Relaxed point defects in AlSc2Cu3O6 (P6322)

Each is one defect in a periodic cell, named by the atoms that it adds and removes. Nearby atoms may have rearranged, and its site needn't be the most stable one. Unless it was free, the lattice is the bulk crystal's, which may come from another functional.

O in place of one Al atom (Al7Cu24O49Sc16, charge -4, atomic moments summing to 1 μB), relaxed in r2SCAN:
96
Lattice="10.7284 0 0 5.3642 9.291 0 0 0 11.2928" pbc="T T T"
Cu 6.229 1.681 0.019
Cu 3.765 2.881 0.026
Cu 6.118 4.607 0.022
Cu 11.382 4.744 0.023
Cu 8.983 6.272 0.034
Cu 14.376 6.371 0.041
Cu 6.241 7.639 0.024
Cu 11.675 7.634 0.042
Cu 14.176 9.166 0.019
Cu 8.793 9.286 0.034
O 0.99 1.429 1.749
O 8.736 3.072 1.72
O 6.14 1.666 1.846
O 6.101 4.531 1.846
O 11.513 4.789 1.815
O 6.375 7.701 1.846
O 14.177 9.158 1.845
O 3.741 3.023 1.871
O 8.846 6.35 1.851
O 14.226 6.37 1.882
O 11.746 7.747 1.867
O 8.847 9.149 1.855
Sc 13.305 4.604 2.666
Sc 10.698 0.058 2.786
Sc 8.052 4.623 2.774
Al 8.005 7.745 2.846
Sc 10.7 9.287 2.794
Sc 2.603 1.587 2.936
Sc 8.069 1.579 2.871
Al 5.333 3.091 2.874
Sc 5.314 6.189 2.892
Al 13.38 7.735 2.878
Sc 10.693 6.144 2.979
O 7.172 6.341 3.846
O 9.751 1.396 3.935
O 4.577 1.634 3.859
O 6.967 3.108 3.854
O 4.531 4.523 3.857
O 12.595 6.296 3.891
O 15.023 7.74 3.855
O 9.633 7.806 3.865
O 7.178 9.142 3.861
O 12.523 9.134 3.854
O 1.972 3.174 3.971
O 9.643 4.756 3.955
Cu 9.705 1.414 5.704
Cu 4.451 1.54 5.66
Cu 7.103 3.029 5.668
Cu 4.421 4.628 5.689
Cu 9.703 4.767 5.711
Cu 12.528 6.15 5.721
Cu 7.122 6.235 5.667
Cu 9.748 7.694 5.68
Cu 15.163 7.732 5.662
Cu 7.185 9.233 5.677
Cu 12.552 9.28 5.671
Cu 1.987 3.156 5.756
O 1.803 0.125 7.501
O 7.163 0.117 7.505
O 4.327 1.408 7.469
O 9.669 1.462 7.521
O 7.258 2.961 7.494
O 4.444 4.78 7.537
O 9.79 4.785 7.509
O 6.983 6.111 7.498
O 9.934 7.615 7.508
O 4.595 7.652 7.478
O 1.938 3.011 7.587
O 12.357 6.077 7.562
Sc 5.326 3.075 8.286
Sc 10.728 3.088 8.296
Sc 13.4 7.678 8.333
Sc 8.022 7.713 8.364
Al 2.688 1.508 8.476
Al 8.028 1.511 8.493
Al 5.338 6.174 8.471
Al 10.691 6.166 8.483
Sc 8.018 4.61 8.64
Sc 10.722 9.263 8.642
Sc 16.067 9.273 8.642
Sc 2.661 4.59 9.016
O 1.028 1.58 9.448
O 8.904 2.912 9.438
O 3.443 0.046 9.482
O 8.799 0.064 9.48
O 6.395 1.576 9.474
O 3.665 2.768 9.457
O 6.116 4.716 9.475
O 11.317 4.714 9.458
O 9.033 6.234 9.488
O 3.765 6.33 9.467
O 6.223 7.573 9.471
O 11.568 7.56 9.494
O 2.588 4.459 11.067
Cu 8.87 3.038 11.25
Cu 0.974 1.462 11.267

Cu in place of one O atom (Al8Cu25O47Sc16, charge +1), loosely relaxed in r2SCAN:
96
Lattice="10.7284 0 0 5.3642 9.291 0 0 0 11.2928" pbc="T T T"
Cu 3.437 0.026 0.004
Cu 6.32 1.646 0.012
Cu 3.56 3.011 0.026
Cu 9.07 2.988 0.042
Cu 6.154 4.672 0.026
Cu 11.48 4.919 0.011
Cu 3.626 6.266 0.011
Cu 9.022 6.307 0.023
Cu 11.659 7.651 0.016
Cu 11.822 2.705 0.912
O 6.207 1.717 1.839
O 14.236 6.333 1.841
O 6.414 7.683 1.799
O 11.769 7.752 1.843
O 8.896 9.186 1.835
O 14.194 9.2 1.798
O 3.74 3.133 1.854
O 9.097 3.156 1.885
O 6.177 4.555 1.855
O 11.528 4.568 1.851
O 8.896 6.353 1.852
Sc 5.354 9.272 2.671
Sc 5.392 0.031 2.798
Sc 8.047 1.579 2.85
Al 5.385 3.127 2.843
Sc 2.702 4.68 2.847
Sc 8.018 4.701 2.813
Al 8.049 7.771 2.814
Al 13.414 7.769 2.816
Sc 2.753 1.557 2.862
Sc 5.363 6.214 2.888
Sc 10.724 6.268 2.907
Al 10.634 3.232 3.009
O 9.996 1.662 3.742
O 7.171 9.212 3.739
O 4.563 1.693 3.83
O 7.021 3.13 3.841
O 12.331 3.087 3.779
O 4.535 4.531 3.846
O 12.614 6.345 3.836
O 7.234 6.362 3.838
O 9.685 7.811 3.837
O 15.072 7.812 3.781
O 12.6 9.19 3.821
O 9.863 4.608 3.896
Cu 1.847 0.04 5.579
Cu 9.858 1.607 5.601
Cu 1.726 2.971 5.629
Cu 4.437 7.682 5.614
Cu 7.239 0.005 5.654
Cu 4.44 1.63 5.664
Cu 7.114 3.045 5.676
Cu 4.564 4.641 5.674
Cu 9.88 4.703 5.719
Cu 7.123 6.264 5.667
Cu 12.486 6.295 5.664
Cu 9.808 7.698 5.663
O 1.904 0.092 7.406
O 9.684 1.578 7.43
O 4.528 7.574 7.439
O 7.229 0.121 7.482
O 4.334 1.55 7.49
O 1.862 2.967 7.463
O 7.225 2.974 7.507
O 4.552 4.748 7.497
O 9.911 4.758 7.531
O 7.019 6.166 7.492
O 12.376 6.192 7.485
O 9.921 7.609 7.485
Sc 5.371 9.288 8.321
Al 2.674 1.531 8.458
Al 8.058 1.544 8.469
Sc 5.363 3.086 8.513
Sc 10.746 3.064 8.531
Sc 2.687 4.636 8.459
Sc 8.057 4.63 8.517
Al 5.365 6.18 8.47
Al 10.735 6.192 8.48
Sc 8.054 7.732 8.463
Sc 13.419 7.736 8.487
Sc 10.732 9.286 8.478
O 8.916 0.122 9.431
O 1.024 1.464 9.397
O 6.174 7.625 9.434
O 3.497 0.116 9.464
O 6.417 1.531 9.485
O 8.887 2.947 9.502
O 3.476 2.959 9.487
O 6.186 4.771 9.496
O 11.564 4.787 9.482
O 3.724 6.186 9.476
O 9.091 6.203 9.492
O 11.558 7.618 9.483
Cu 0.851 0.774 11.222
Cu 8.972 0.047 11.262
Cu 6.279 7.616 11.262

Cu in place of one O atom (Al8Cu25O47Sc16, charge +3), loosely relaxed in r2SCAN:
96
Lattice="10.7284 0 0 5.3642 9.291 0 0 0 11.2928" pbc="T T T"
Cu 9.02 0.033 0.011
Cu 3.508 0.061 0.038
Cu 6.299 1.621 0.002
Cu 3.596 2.996 0.033
Cu 9.128 3.032 0.004
Cu 6.142 4.683 0.021
Cu 11.442 4.961 0.046
Cu 3.639 6.262 0.02
Cu 9.002 6.309 0.029
Cu 11.64 7.682 0.021
Cu 6.229 7.39 0.056
O 6.215 1.689 1.825
O 9.158 3.141 1.838
O 6.184 4.523 1.839
O 14.234 6.308 1.844
O 8.871 6.368 1.849
O 11.784 7.749 1.84
O 14.298 9.159 1.838
O 3.722 3.06 1.859
O 11.504 4.55 1.859
O 6.373 7.744 1.865
O 8.863 9.224 1.863
Sc 5.427 0.005 2.813
Sc 8.074 1.565 2.79
Al 5.407 3.105 2.837
Sc 8.025 4.695 2.819
Sc 13.408 4.65 2.81
Al 13.407 7.73 2.825
Al 8.047 7.767 2.839
Sc 5.358 6.143 2.868
Sc 10.717 6.272 2.9
Sc 2.849 1.547 3.02
Al 10.626 3.3 2.985
Sc 5.304 9.157 3.007
O 10.019 1.699 3.718
O 12.305 3.032 3.721
O 7.057 3.108 3.816
O 4.523 4.484 3.833
O 7.219 6.341 3.84
O 12.593 6.308 3.834
O 9.689 7.815 3.841
O 7.209 9.201 3.821
O 12.641 9.186 3.813
O 4.641 1.672 3.867
O 9.843 4.632 3.892
O 15.025 7.684 3.863
Cu 9.867 1.637 5.588
Cu 1.702 2.943 5.606
Cu 7.264 0.012 5.657
Cu 1.862 0.064 5.662
Cu 4.476 1.641 5.689
Cu 7.137 3.061 5.66
Cu 4.564 4.638 5.665
Cu 9.854 4.761 5.707
Cu 7.109 6.266 5.677
Cu 12.469 6.29 5.67
Cu 15.116 7.617 5.685
Cu 9.802 7.715 5.674
O 9.687 1.574 7.422
O 7.237 0.138 7.491
O 1.864 0.155 7.494
O 4.325 1.573 7.504
O 1.853 2.977 7.457
O 7.23 3.002 7.495
O 4.539 4.778 7.491
O 9.888 4.821 7.517
O 6.999 6.217 7.51
O 12.361 6.219 7.499
O 4.525 7.608 7.498
O 9.898 7.648 7.501
Sc 10.696 0.003 8.345
Sc 10.703 3.137 8.379
Sc 5.369 0.025 8.47
Al 2.694 1.571 8.474
Al 8.049 1.57 8.478
Sc 5.369 3.115 8.485
Sc 8.034 4.668 8.516
Sc 13.407 4.671 8.453
Al 5.352 6.2 8.489
Al 10.72 6.232 8.494
Sc 8.045 7.759 8.491
Sc 13.398 7.759 8.52
O 3.495 0.153 9.502
O 8.913 0.155 9.474
O 1.025 1.567 9.517
O 6.412 1.565 9.483
O 3.476 2.992 9.496
O 8.904 2.981 9.476
O 6.173 4.791 9.498
O 11.543 4.796 9.499
O 3.712 6.195 9.491
O 9.078 6.227 9.502
O 6.169 7.642 9.509
O 11.538 7.648 9.496
Cu 0.999 0.352 11.043
Cu 11.786 2.703 11.109

Cu in place of one O atom (Al8Cu25O47Sc16, charge -1), loosely relaxed in r2SCAN:
96
Lattice="10.7284 0 0 5.3642 9.291 0 0 0 11.2928" pbc="T T T"
Cu 3.351 0.05 0.006
Cu 6.29 1.691 0.013
Cu 9.169 2.888 0.028
Cu 3.654 2.962 0.025
Cu 6.1 4.666 0.026
Cu 9.04 6.336 0.02
Cu 3.688 6.365 0.005
Cu 11.656 7.611 0.012
Cu 12.025 2.785 0.945
O 6.243 1.739 1.844
O 11.515 4.645 1.849
O 14.274 6.366 1.84
O 11.759 7.724 1.841
O 8.86 9.205 1.838
O 14.089 9.217 1.841
O 3.791 3.116 1.863
O 9.116 3.114 1.871
O 6.163 4.574 1.86
O 8.933 6.368 1.852
O 6.451 7.595 1.86
Sc 5.36 9.284 2.428
Sc 5.385 0.04 2.7
Sc 2.725 4.695 2.744
Sc 8.035 4.689 2.714
Al 8.043 7.772 2.835
Al 13.416 7.785 2.837
Sc 2.729 1.563 2.949
Sc 8.079 1.552 2.921
Al 5.404 3.136 2.856
Al 10.665 3.203 2.974
Sc 5.384 6.248 2.978
Sc 10.731 6.274 2.972
O 10.036 1.641 3.74
O 7.143 9.212 3.749
O 4.601 1.681 3.83
O 7.036 3.159 3.842
O 12.356 3.154 3.79
O 12.643 6.334 3.835
O 9.684 7.848 3.838
O 15.07 7.842 3.791
O 12.528 9.175 3.836
O 4.521 4.523 3.853
O 9.859 4.576 3.871
O 7.302 6.312 3.855
Cu 1.724 0.045 5.602
Cu 7.131 0.017 5.648
Cu 9.916 1.495 5.608
Cu 1.782 3.054 5.623
Cu 15.22 7.784 5.628
Cu 4.471 1.595 5.66
Cu 7.135 3.075 5.674
Cu 4.521 4.629 5.675
Cu 9.833 4.708 5.692
Cu 7.18 6.166 5.662
Cu 12.487 6.249 5.657
Cu 9.825 7.724 5.659
O 1.817 0.113 7.441
O 9.688 1.487 7.447
O 1.912 3.01 7.442
O 7.134 0.138 7.459
O 4.319 1.506 7.482
O 7.25 2.976 7.503
O 4.508 4.762 7.494
O 9.859 4.775 7.506
O 7.027 6.074 7.467
O 12.358 6.144 7.474
O 4.569 7.614 7.46
O 9.934 7.62 7.481
Al 2.659 1.534 8.44
Sc 10.732 3.042 8.378
Sc 5.356 3.076 8.427
Al 5.368 6.167 8.448
Sc 8.011 7.722 8.354
Sc 13.413 7.746 8.363
Al 8.038 1.516 8.455
Al 10.717 6.183 8.469
Sc 8.054 4.616 8.625
Sc 13.399 4.637 8.572
Sc 10.707 9.275 8.585
Sc 5.345 9.258 8.729
O 8.735 0.071 9.419
O 1.061 1.612 9.396
O 6.261 7.489 9.409
O 3.441 0.095 9.459
O 6.383 1.565 9.484
O 3.519 2.947 9.481
O 8.918 2.905 9.486
O 6.148 4.723 9.488
O 11.511 4.764 9.466
O 3.718 6.219 9.466
O 9.084 6.227 9.484
O 11.567 7.586 9.474
Cu 0.756 0.913 11.242
Cu 11.405 4.918 11.289
Cu 6.09 7.819 11.282
Cu 14.69 9.248 11.273

Cu in place of one O atom (Al8Cu25O47Sc16, charge -3), loosely relaxed in r2SCAN:
96
Lattice="10.7284 0 0 5.3642 9.291 0 0 0 11.2928" pbc="T T T"
Cu 6.149 4.531 0.043
Cu 3.592 6.202 0.033
Cu 11.567 7.799 0.041
Cu 9.064 0.015 0.077
Cu 9.037 3.062 0.063
Cu 11.623 3.764 0.072
Cu 8.973 6.266 0.062
Cu 6.253 8.629 0.109
Cu 10.893 1.566 0.966
O 6.102 1.658 1.828
O 3.723 3.24 1.797
O 14.109 6.287 1.848
O 8.934 9.02 1.8
O 8.879 3.245 1.908
O 6.156 4.501 1.886
O 11.484 4.633 1.898
O 8.755 6.264 1.886
O 6.32 7.643 1.877
O 11.664 7.769 1.876
O 14.099 9.08 1.896
Sc 2.522 1.544 2.281
Sc 7.991 1.536 2.73
Al 5.278 3.099 2.839
Al 10.608 3.151 2.842
Sc 5.268 6.187 2.755
Sc 10.639 6.209 2.792
Al 7.957 7.733 2.812
Sc 5.254 0.023 2.949
Sc 13.308 4.615 2.901
Al 13.298 7.719 2.862
Sc 16.006 9.241 2.945
Sc 7.933 4.657 3.036
O 4.369 1.704 3.72
O 12.29 2.965 3.685
O 7.202 9.257 3.685
O 9.789 1.685 3.853
O 6.904 3.023 3.865
O 4.489 4.527 3.867
O 9.85 4.533 3.909
O 12.491 6.326 3.862
O 7.112 6.363 3.896
O 9.588 7.724 3.881
O 14.937 7.666 3.868
O 12.516 9.179 3.861
Cu 1.928 0.034 5.52
Cu 4.369 1.657 5.542
Cu 1.753 2.944 5.521
Cu 7.297 0.008 5.675
Cu 9.736 1.633 5.69
Cu 7.086 2.967 5.682
Cu 9.932 4.644 5.73
Cu 4.598 4.682 5.68
Cu 7.101 6.272 5.709
Cu 12.463 6.329 5.686
Cu 9.76 7.602 5.691
Cu 15.098 7.611 5.693
O 1.997 0.029 7.347
O 1.963 3.035 7.342
O 4.436 1.566 7.375
O 7.325 0.11 7.501
O 9.733 1.57 7.526
O 7.284 2.969 7.502
O 4.644 4.799 7.505
O 7.078 6.18 7.532
O 12.437 6.253 7.511
O 4.587 7.604 7.517
O 9.966 7.562 7.509
O 9.99 4.755 7.554
Al 2.778 1.544 8.238
Sc 2.732 4.652 8.421
Sc 10.798 9.275 8.39
Al 8.117 1.546 8.5
Sc 5.432 3.112 8.519
Sc 8.125 4.637 8.49
Al 5.444 6.212 8.542
Al 10.811 6.179 8.547
Sc 5.45 9.283 8.506
Sc 8.098 7.74 8.556
Sc 13.485 7.748 8.587
Sc 10.826 3.104 8.672
O 1.199 1.512 9.153
O 3.626 0.138 9.372
O 3.575 2.979 9.364
O 8.928 0.136 9.51
O 6.448 1.521 9.463
O 8.88 2.973 9.513
O 6.268 4.767 9.511
O 11.69 4.806 9.507
O 3.792 6.175 9.509
O 9.155 6.174 9.531
O 6.269 7.631 9.511
O 11.594 7.651 9.5
Cu 1.889 1.552 10.948
Cu 3.641 3.152 11.233
Cu 8.968 9.197 11.239
Cu 6.249 1.604 11.291

Cu in place of one O atom (Al8Cu25O47Sc16, charge -2, atomic moments summing to 0.6 μB), loosely relaxed in r2SCAN:
96
Lattice="10.7284 0 0 5.3642 9.291 0 0 0 11.2928" pbc="T T T"
Cu 6.288 1.696 0.032
Cu 9.231 2.852 0.049
Cu 3.576 2.953 0.03
Cu 6.093 4.673 0.027
Cu 9.054 6.333 0.011
Cu 3.691 6.381 -0.001
Cu 11.66 7.589 0.006
Cu 11.972 2.729 0.975
O 8.936 6.362 1.842
O 14.275 6.382 1.835
O 6.463 7.616 1.848
O 11.764 7.736 1.831
O 8.867 9.2 1.831
O 6.243 1.747 1.863
O 3.792 3.138 1.871
O 9.116 3.094 1.896
O 6.169 4.582 1.856
O 11.536 4.642 1.851
O 14.093 9.246 1.852
Sc 10.746 0.054 2.41
Sc 5.383 0.053 2.7
Sc 8.047 4.677 2.711
Sc 2.73 4.701 2.762
Al 8.051 7.774 2.829
Al 13.424 7.801 2.829
Sc 2.694 1.571 2.906
Al 5.4 3.147 2.858
Sc 10.74 6.264 2.938
Sc 8.082 1.554 2.999
Al 10.688 3.164 2.999
Sc 5.391 6.273 2.953
O 10.029 1.636 3.797
O 4.585 1.692 3.83
O 7.026 3.187 3.847
O 12.387 3.191 3.825
O 7.306 6.315 3.843
O 12.644 6.349 3.827
O 9.693 7.836 3.826
O 15.077 7.857 3.786
O 7.161 9.201 3.75
O 12.508 9.154 3.838
O 4.541 4.551 3.853
O 9.876 4.569 3.868
Cu 1.744 0.007 5.595
Cu 9.77 1.473 5.635
Cu 1.824 3.106 5.639
Cu 12.489 6.261 5.648
Cu 9.826 7.721 5.648
Cu 15.211 7.797 5.623
Cu 7.176 0.059 5.65
Cu 4.474 1.604 5.657
Cu 7.17 3.021 5.679
Cu 4.524 4.64 5.674
Cu 9.829 4.701 5.688
Cu 7.18 6.173 5.651
O 1.819 0.105 7.428
O 1.911 3.012 7.449
O 7.127 0.14 7.47
O 4.323 1.505 7.48
O 9.666 1.484 7.484
O 7.245 2.968 7.52
O 4.511 4.761 7.495
O 9.853 4.77 7.504
O 7.025 6.068 7.458
O 12.352 6.143 7.465
O 4.562 7.612 7.456
O 9.936 7.619 7.471
Sc 8.009 7.721 8.336
Al 2.66 1.53 8.425
Sc 10.73 3.036 8.391
Sc 5.352 3.077 8.449
Al 5.367 6.165 8.442
Sc 13.403 7.744 8.356
Al 8.03 1.514 8.482
Al 10.715 6.182 8.462
Sc 8.05 4.61 8.625
Sc 13.398 4.634 8.57
Sc 10.705 9.27 8.589
Sc 16.063 9.254 8.724
O 3.438 0.092 9.445
O 8.719 0.057 9.429
O 1.06 1.596 9.356
O 6.263 7.484 9.396
O 6.376 1.559 9.5
O 3.517 2.945 9.468
O 8.915 2.911 9.505
O 6.149 4.731 9.488
O 11.509 4.769 9.451
O 3.719 6.222 9.459
O 9.081 6.226 9.473
O 11.562 7.58 9.467
Cu 0.765 0.892 11.185
Cu 3.328 0.072 11.291
Cu 11.437 4.865 11.285
Cu 6.089 7.807 11.272
Cu 14.694 9.243 11.281

Cu in place of one O atom (Al8Cu25O47Sc16, charge -4, atomic moments summing to 0.7 μB), loosely relaxed in r2SCAN:
96
Lattice="10.7284 0 0 5.3642 9.291 0 0 0 11.2928" pbc="T T T"
Cu 6.113 4.536 0.034
Cu 3.609 6.209 0.035
Cu 11.541 7.784 0.037
Cu 9.198 0.123 0.078
Cu 9.135 2.974 0.051
Cu 11.579 3.771 0.059
Cu 8.987 6.267 0.05
Cu 6.214 8.634 0.098
Cu 10.939 1.586 0.978
O 6.104 1.655 1.823
O 3.733 3.245 1.808
O 8.934 9.007 1.8
O 8.881 3.217 1.921
O 6.156 4.504 1.879
O 11.504 4.616 1.904
O 8.773 6.255 1.877
O 14.13 6.294 1.853
O 6.341 7.63 1.861
O 11.666 7.752 1.869
O 14.078 9.084 1.906
Sc 2.542 1.537 2.309
Sc 8.002 1.528 2.741
Al 5.287 3.096 2.834
Sc 5.283 6.191 2.773
Sc 10.653 6.189 2.79
Al 7.966 7.724 2.812
Sc 5.261 0.012 2.925
Al 10.631 3.112 2.861
Sc 13.319 4.616 2.896
Al 13.308 7.72 2.864
Sc 16.018 9.242 2.864
Sc 7.947 4.641 2.999
O 4.382 1.694 3.72
O 12.317 2.976 3.712
O 7.204 9.235 3.692
O 9.793 1.658 3.88
O 6.901 3.026 3.856
O 4.501 4.527 3.867
O 9.862 4.516 3.91
O 7.131 6.349 3.885
O 12.502 6.327 3.86
O 9.6 7.711 3.872
O 14.954 7.674 3.876
O 12.498 9.164 3.86
Cu 1.903 0.014 5.529
Cu 4.365 1.648 5.54
Cu 1.778 2.986 5.539
Cu 7.257 0.01 5.666
Cu 9.751 1.604 5.72
Cu 7.069 2.968 5.668
Cu 9.954 4.623 5.734
Cu 4.584 4.687 5.678
Cu 7.092 6.276 5.696
Cu 12.464 6.312 5.682
Cu 9.763 7.602 5.682
Cu 15.129 7.654 5.705
O 1.97 0.039 7.356
O 4.42 1.565 7.371
O 1.958 3.048 7.356
O 7.286 0.123 7.482
O 7.26 2.973 7.479
O 4.626 4.819 7.5
O 7.062 6.179 7.514
O 12.426 6.251 7.503
O 4.599 7.638 7.536
O 9.963 7.563 7.498
O 9.733 1.563 7.559
O 9.988 4.749 7.56
Al 2.765 1.551 8.232
Sc 2.718 4.654 8.434
Sc 10.781 9.28 8.406
Al 8.091 1.551 8.483
Sc 5.417 3.122 8.502
Sc 8.115 4.641 8.49
Al 5.436 6.222 8.536
Al 10.802 6.181 8.541
Sc 8.085 7.747 8.514
Sc 13.476 7.758 8.562
Sc 0.055 0.004 8.664
Sc 10.794 3.105 8.743
O 1.219 1.535 9.165
O 3.61 0.13 9.364
O 3.58 2.99 9.362
O 8.837 0.129 9.494
O 6.415 1.534 9.452
O 8.811 2.988 9.487
O 6.251 4.771 9.501
O 11.691 4.828 9.513
O 3.786 6.191 9.506
O 9.146 6.182 9.517
O 6.293 7.601 9.521
O 11.583 7.652 9.493
Cu 1.927 1.558 10.962
Cu 3.668 3.143 11.238
Cu 8.981 9.199 11.237
Cu 6.23 1.609 11.282

Cu in place of one Sc atom (Al8Cu25O48Sc15, charge -1, atomic moments summing to 1 μB), relaxed in r2SCAN:
96
Lattice="10.7284 0 0 5.3642 9.291 0 0 0 11.2928" pbc="T T T"
Cu 8.858 0.007 0.009
Cu 0.97 1.621 0.002
Cu 6.306 1.626 0
Cu 8.926 3.009 0.032
O 6.196 1.672 1.834
O 11.541 1.665 1.833
O 3.73 3.093 1.816
O 6.192 4.519 1.824
O 11.551 4.515 1.802
O 8.861 6.318 1.819
O 14.239 6.325 1.815
O 6.401 7.747 1.829
O 11.774 7.747 1.816
O 8.871 9.162 1.819
O 14.236 9.168 1.841
O 9.084 3.086 1.854
Sc -0.001 -0.001 2.839
Sc 2.685 1.548 2.809
Sc 8.052 1.543 2.849
Al 5.367 3.096 2.817
Al 10.732 3.093 2.821
Sc 2.685 4.642 2.795
Sc 8.049 4.646 2.825
Sc 5.367 6.192 2.818
Sc 10.73 6.191 2.796
Al 8.048 7.74 2.816
Al 13.414 7.74 2.82
Sc 10.731 9.288 2.816
O 4.545 1.67 3.808
O 9.917 1.672 3.844
O 7.004 3.101 3.817
O 12.379 3.103 3.793
O 4.54 4.517 3.806
O 9.92 4.523 3.799
O 7.227 6.319 3.817
O 12.591 6.311 3.796
O 9.694 7.738 3.802
O 15.054 7.734 3.823
O 7.234 9.163 3.81
O 12.585 9.153 3.825
Cu 1.881 -0.001 5.641
Cu 4.427 1.621 5.64
Cu 1.8 3.002 5.619
Cu 7.107 3.016 5.646
Cu 4.552 4.646 5.639
Cu 9.923 4.673 5.625
Cu 12.468 6.26 5.628
Cu 9.792 7.658 5.634
Cu 7.265 0.004 5.657
Cu 9.81 1.678 5.687
Cu 7.109 6.265 5.651
Cu 4.431 7.677 5.658
O 1.945 2.935 7.421
O 9.884 4.823 7.429
O 1.866 0.117 7.465
O 7.256 0.132 7.482
O 4.353 1.535 7.467
O 9.714 1.645 7.517
O 7.219 2.967 7.468
O 4.531 4.778 7.464
O 7.008 6.181 7.476
O 12.374 6.197 7.456
O 4.561 7.647 7.482
O 9.907 7.624 7.461
Sc 13.339 4.584 8.425
Al 10.721 6.168 8.441
Sc 10.746 0.101 8.498
Al 2.683 1.554 8.457
Al 8.059 1.572 8.497
Sc 5.37 3.112 8.465
Cu 10.697 3.127 8.468
Sc 8.111 4.603 8.476
Al 5.364 6.197 8.465
Sc 8.032 7.734 8.457
Sc 13.436 7.727 8.468
Sc 10.739 9.283 8.461
O 11.492 4.707 9.424
O 3.709 6.167 9.449
O 3.52 0.115 9.453
O 8.869 0.124 9.474
O 1.097 1.542 9.486
O 6.385 1.537 9.467
O 3.522 2.973 9.457
O 8.769 2.964 9.527
O 6.194 4.78 9.458
O 9.087 6.204 9.46
O 6.176 7.633 9.464
O 11.558 7.588 9.451
Cu 3.489 0 11.278
Cu 3.628 3.019 11.279
Cu 6.179 4.646 11.282
Cu 11.502 4.604 11.253
Cu 8.986 6.274 11.282
Cu 14.344 6.265 11.273
Cu 11.674 7.642 11.276
Cu 6.299 7.676 11.288

Cu in place of one Al atom (Al7Cu25O48Sc16, charge -2), loosely relaxed in r2SCAN:
96
Lattice="10.7284 0 0 5.3642 9.291 0 0 0 11.2928" pbc="T T T"
Cu 6.3 1.631 0.002
Cu 11.677 7.664 0
Cu 8.849 9.279 0
O 0.946 1.451 1.742
O 8.833 3.099 1.744
O 11.681 4.733 1.741
O 6.154 1.664 1.823
O 3.731 3.094 1.817
O 6.159 4.521 1.821
O 8.863 6.325 1.816
O 14.255 6.341 1.822
O 6.414 7.71 1.82
O 11.777 7.77 1.821
O 8.892 9.138 1.821
O 14.231 9.154 1.814
Sc 0.005 0.007 2.821
Sc 2.67 1.548 2.82
Sc 8.059 1.55 2.819
Al 5.365 3.094 2.821
Cu 10.729 3.099 2.826
Sc 8.054 4.64 2.826
Sc 13.403 4.639 2.821
Sc 5.368 6.187 2.819
Sc 10.731 6.179 2.819
Al 8.049 7.738 2.821
Al 13.412 7.741 2.82
Sc 10.731 9.286 2.823
O 4.573 1.663 3.819
O 6.999 3.091 3.824
O 4.573 4.522 3.821
O 7.206 6.34 3.825
O 12.598 6.325 3.825
O 15.048 7.71 3.818
O 9.682 7.768 3.823
O 7.232 9.149 3.826
O 12.57 9.138 3.821
O 9.785 1.449 3.899
O 1.898 3.096 3.899
O 9.78 4.735 3.902
Cu 4.429 1.632 5.641
Cu 7.094 3.02 5.644
Cu 4.55 4.625 5.645
Cu 7.121 6.273 5.648
Cu 12.49 6.278 5.645
Cu 9.78 7.667 5.644
Cu 15.147 7.678 5.642
Cu 7.252 9.265 5.646
Cu 12.614 9.281 5.641
Cu 9.72 1.473 5.685
Cu 1.914 3.043 5.685
Cu 9.832 4.77 5.688
O 1.868 0.12 7.473
O 7.224 0.123 7.476
O 4.326 1.545 7.476
O 9.685 1.541 7.503
O 1.869 2.971 7.503
O 7.22 2.968 7.472
O 4.545 4.769 7.478
O 9.903 4.776 7.506
O 7.007 6.192 7.481
O 12.374 6.198 7.472
O 4.544 7.615 7.476
O 9.908 7.617 7.478
Sc 5.366 -0.001 8.467
Al 2.687 1.545 8.468
Al 8.041 1.545 8.467
Sc 5.369 3.094 8.467
Sc 10.729 3.094 8.468
Sc 2.684 4.649 8.467
Sc 8.042 4.64 8.47
Al 5.363 6.193 8.467
Al 10.73 6.198 8.467
Sc 8.045 7.745 8.469
Sc 13.408 7.737 8.467
Sc 5.37 9.287 8.464
O 1.044 1.542 9.432
O 8.863 2.966 9.434
O 11.552 4.775 9.431
O 3.508 0.127 9.458
O 8.866 0.118 9.457
O 6.404 1.542 9.46
O 3.512 2.971 9.459
O 6.184 4.772 9.459
O 3.724 6.194 9.459
O 9.082 6.198 9.458
O 6.184 7.613 9.458
O 11.548 7.617 9.459
Cu 1.007 1.483 11.249
Cu 11.635 4.773 11.249
Cu 3.634 3.025 11.288
Cu 8.817 3.037 11.251
Cu 6.183 4.625 11.291
Cu 8.971 6.281 11.288
Cu 14.332 6.272 11.291
Cu 6.315 7.674 11.29
Cu 14.21 9.271 11.286
